Relaxed crystal structures

NaBaGe (Cmcm), relaxed in r2SCAN:
{"group": "Cmcm", "cell": {"a": 4.952, "b": 20.075, "c": 4.27}, "sites": [["Na", "4c", 0, 0.2036, 0.25], ["Ba", "4c", 0, 0.4136, 0.25], ["Ge", "4c", 0, 0.0379, 0.25]]}

NaBaGe (Cmcm), relaxed in LDA:
{"group": "Cmcm", "cell": {"a": 4.779, "b": 19.462, "c": 4.149}, "sites": [["Na", "4c", 0, 0.2048, 0.25], ["Ba", "4c", 0, 0.4113, 0.25], ["Ge", "4c", 0, 0.0387, 0.25]]}

LaGe2 (Cmcm), relaxed in r2SCAN:
{"group": "Cmcm", "cell": {"a": 4.09, "b": 18.508, "c": 3.958}, "sites": [["La", "4c", 0, 0.1103, 0.25], ["Ge", "4c", 0, 0.4602, 0.25], ["Ge", "4c", 0, 0.741, 0.25]]}
